Relaxed crystal structures

SmPtGeBr7 (Cmcm), relaxed in r2SCAN+rVV10:
{"group": "Cmcm", "cell": {"a": 3.922, "b": 22.856, "c": 14.416}, "sites": [["Sm", "4c", 0, 0.1244, 0.25], ["Pt", "4c", 0, 0.8615, 0.25], ["Ge", "4c", 0, 0.3008, 0.25], ["Br", "4c", 0, 0.4394, 0.25], ["Br", "8f", 0, 0.1386, 0.5793], ["Br", "8f", 0, 0.2272, 0.1282], ["Br", "8f", 0, 0.415, 0.6227]]}

SmPtGeBr7 (P21/m), relaxed in r2SCAN+rVV10:
{"group": "P2_1/m", "cell": {"a": 9.161, "b": 3.876, "c": 17.703, "beta": 96.08}, "sites": [["Sm", "2e", 0.2495, 0.25, 0.993], ["Pt", "2e", 0.6461, 0.25, 0.5671], ["Ge", "2e", 0.6592, 0.75, 0.6529], ["Br", "2e", 0.7784, 0.25, 0.1261], ["Br", "2e", 0.0826, 0.75, 0.0749], ["Br", "2e", 0.4488, 0.75, 0.0772], ["Br", "2e", 0.6284, 0.75, 0.4538], ["Br", "2e", 0.9085, 0.25, 0.5677], ["Br", "2e", 0.8531, 0.75, 0.7453], ["Br", "2e", 0.4568, 0.75, 0.7206]]}

SmPtGeBr7 (Ibam), relaxed in r2SCAN+rVV10:
{"group": "Ibam", "cell": {"a": 26.796, "b": 14.271, "c": 7.463}, "sites": [["Sm", "8j", 0.2049, 0.2394, 0], ["Pt", "8j", 0.0517, 0.0825, 0], ["Ge", "8j", 0.0638, 0.2419, 0], ["Br", "8j", 0.9607, 0.0934, 0], ["Br", "8j", 0.1421, 0.0622, 0], ["Br", "8j", 1.0024, 0.354, 0], ["Br", "16k", 0.1189, 0.2938, 0.2373], ["Br", "16k", 0.2531, 0.1245, 0.2592]]}

SmPtGeBr7 (C2/m), relaxed in r2SCAN+rVV10:
{"group": "C2/m", "cell": {"a": 22.428, "b": 3.911, "c": 14.454, "beta": 115.73}, "sites": [["Sm", "4i", 0.3555, 0, 0.1319], ["Pt", "4i", 0.0802, 0, 0.2449], ["Ge", "4i", 0.5746, 0, 0.3414], ["Br", "4i", 0.8186, 0, 0.2393], ["Br", "4i", 0.802, 0, 0.9632], ["Br", "4i", 0.9575, 0, 0.1253], ["Br", "4i", 0.4677, 0, 0.3453], ["Br", "4i", 0.1986, 0, 0.3521], ["Br", "4i", 0.5915, 0, 0.1291], ["Br", "4i", 0.6367, 0, 0.5162]]}

PtGeBr4 (P-1), relaxed in r2SCAN+rVV10:
{"group": "P-1", "cell": {"a": 8.091, "b": 9.122, "c": 7.142, "alpha": 120.84, "beta": 67.69, "gamma": 80.9}, "sites": [["Pt", "2i", 0.2521, 0.9776, 0.9039], ["Ge", "2i", 0.4042, 0.1777, 0.9345], ["Br", "2i", 0.9281, 0.2304, 0.1247], ["Br", "2i", 0.5609, 0.7065, 0.6869], ["Br", "2i", 0.2394, 0.4677, 1.0462], ["Br", "2i", 0.7304, 0.0514, 0.6065]]}

SmPtGeBr7 (C2/m), relaxed in r2SCAN+rVV10:
{"group": "C2/m", "cell": {"a": 136.436, "b": 3.889, "c": 9.076, "beta": 91.04}, "sites": [["Sm", "4i", 0.4278, 0, 0.2289], ["Sm", "4i", 0.9295, 0, 0.7277], ["Sm", "4i", 0.9754, 0, 0.2434], ["Sm", "4i", 0.477, 0, 0.7438], ["Pt", "4i", 0.2985, 0, 0.9439], ["Pt", "4i", 0.7772, 0, 0.748], ["Pt", "4i", 0.3728, 0, 0.7012], ["Pt", "4i", 0.8533, 0, 0.4656], ["Ge", "4i", 0.809, 0, 0.8938], ["Ge", "4i", 0.2666, 0, 0.7974], ["Ge", "4i", 0.8837, 0, 0.6775], ["Ge", "4i", 0.3425, 0, 0.4982], ["Br", "4i", 0.7846, 0, 0.0023], ["Br", "4i", 0.291, 0, 0.6897], ["Br", "4i", 0.3034, 0, 0.2006], ["Br", "4i", 0.7723, 0, 0.4909], ["Br", "4i", 0.8237, 0, 0.0176], ["Br", "4i", 0.2519, 0, 0.6738], ["Br", "4i", 0.8129, 0, 0.6472], ["Br", "4i", 0.2626, 0, 0.0434], ["Br", "4i", 0.8587, 0, 0.7304], ["Br", "4i", 0.3678, 0, 0.4339], ["Br", "4i", 0.3752, 0, -0.0347], ["Br", "4i", 0.8501, 0, 0.2033], ["Br", "4i", 0.8971, 0, 0.833], ["Br", "4i", 0.3284, 0, 0.3592], ["Br", "4i", 0.8905, 0, 0.446], ["Br", "4i", 0.337, 0, 0.7377], ["Br", "4i", 0.4448, 0, 0.7329], ["Br", "4i", 0.9125, 0, 0.2209], ["Br", "4i", 0.9387, 0, 0.0488], ["Br", "4i", 0.9385, 0, 0.4169], ["Br", "4i", 0.4191, 0, 0.9116], ["Br", "4i", 0.4185, 0, 0.5433], ["Br", "4i", 0.9923, 0, 0.748], ["Br", "4i", 0.4602, 0, 0.2394], ["Br", "4i", 0.4861, 0, 0.0619], ["Br", "4i", 0.4861, 0, 0.4306], ["Br", "4i", 0.9663, 0, 0.9252], ["Br", "4i", 0.9663, 0, 0.5565]]}

SmPtGeBr7 (P-1), relaxed in r2SCAN+rVV10:
{"group": "P-1", "cell": {"a": 8.631, "b": 6.985, "c": 10.545, "alpha": 85.77, "beta": 98.07, "gamma": 78.24}, "sites": [["Sm", "2i", 0.9269, 0.7313, 0.1287], ["Pt", "2i", 0.3954, 0.7769, 0.1864], ["Ge", "2i", 0.607, 0.7284, 0.3543], ["Br", "2i", 0.5899, 0.7247, 0.0404], ["Br", "2i", 0.1837, 0.8408, 0.9881], ["Br", "2i", 0.1802, 0.825, 0.318], ["Br", "2i", 0.7603, 0.9754, 0.323], ["Br", "2i", 0.8345, 0.4684, 0.3418], ["Br", "2i", 0.5892, 0.717, 0.5697], ["Br", "2i", 0.1331, 0.3538, 0.141]]}

SmPtGeBr7 (C2/m), relaxed in r2SCAN+rVV10:
{"group": "C2/m", "cell": {"a": 22.756, "b": 3.897, "c": 14.364, "beta": 114.8}, "sites": [["Sm", "4i", 0.351, 0, 0.1308], ["Pt", "4i", 0.037, 0, 0.3134], ["Ge", "4i", 0.5954, 0, 0.289], ["Br", "4i", 0.8164, 0, 0.2414], ["Br", "4i", 0.8012, 0, 0.9613], ["Br", "4i", 0.953, 0, 0.1305], ["Br", "4i", 0.4637, 0, 0.3438], ["Br", "4i", 0.1094, 0, 0.4934], ["Br", "4i", 0.5823, 0, 0.1188], ["Br", "4i", 0.7054, 0, 0.3787]]}

SmPtGeBr7 (Cmc21), relaxed in r2SCAN+rVV10:
{"group": "Cmc2_1", "cell": {"a": 3.894, "b": 19.931, "c": 15.376}, "sites": [["Sm", "4a", 0, 0.2965, 0], ["Pt", "4a", 0, 0.8807, 0.2331], ["Ge", "4a", 0, 0.4537, 0.2619], ["Br", "4a", 0, 0.7016, 0.0575], ["Br", "4a", 0, 0.8283, 0.871], ["Br", "4a", 0, 0.9033, 0.072], ["Br", "4a", 0, 0.2926, 0.1992], ["Br", "4a", 0, 0.848, 0.3857], ["Br", "4a", 0, 0.5449, 0.1691], ["Br", "4a", 0, 0.5017, 0.3986]]}

SmPtGeBr7 (P-1), relaxed in r2SCAN+rVV10:
{"group": "P-1", "cell": {"a": 8.432, "b": 8.867, "c": 9.778, "alpha": 111.6, "beta": 94.54, "gamma": 106.03}, "sites": [["Sm", "2i", 0.2272, 0.473, 0.441], ["Pt", "2i", 0.4485, 0.4685, 0.168], ["Ge", "2i", 0.3869, 0.3067, 0.8979], ["Br", "2i", 0.0799, 0.7409, 0.5419], ["Br", "2i", 0.1031, 0.1971, 0.7945], ["Br", "2i", 0.1973, 0.5631, 0.1734], ["Br", "2i", 0.2353, 0.1904, 0.1833], ["Br", "2i", 0.3067, 0.6212, 0.7837], ["Br", "2i", 0.4425, 0.2965, 0.5368], ["Br", "2i", 0.4736, 0.0704, 0.8318]]}
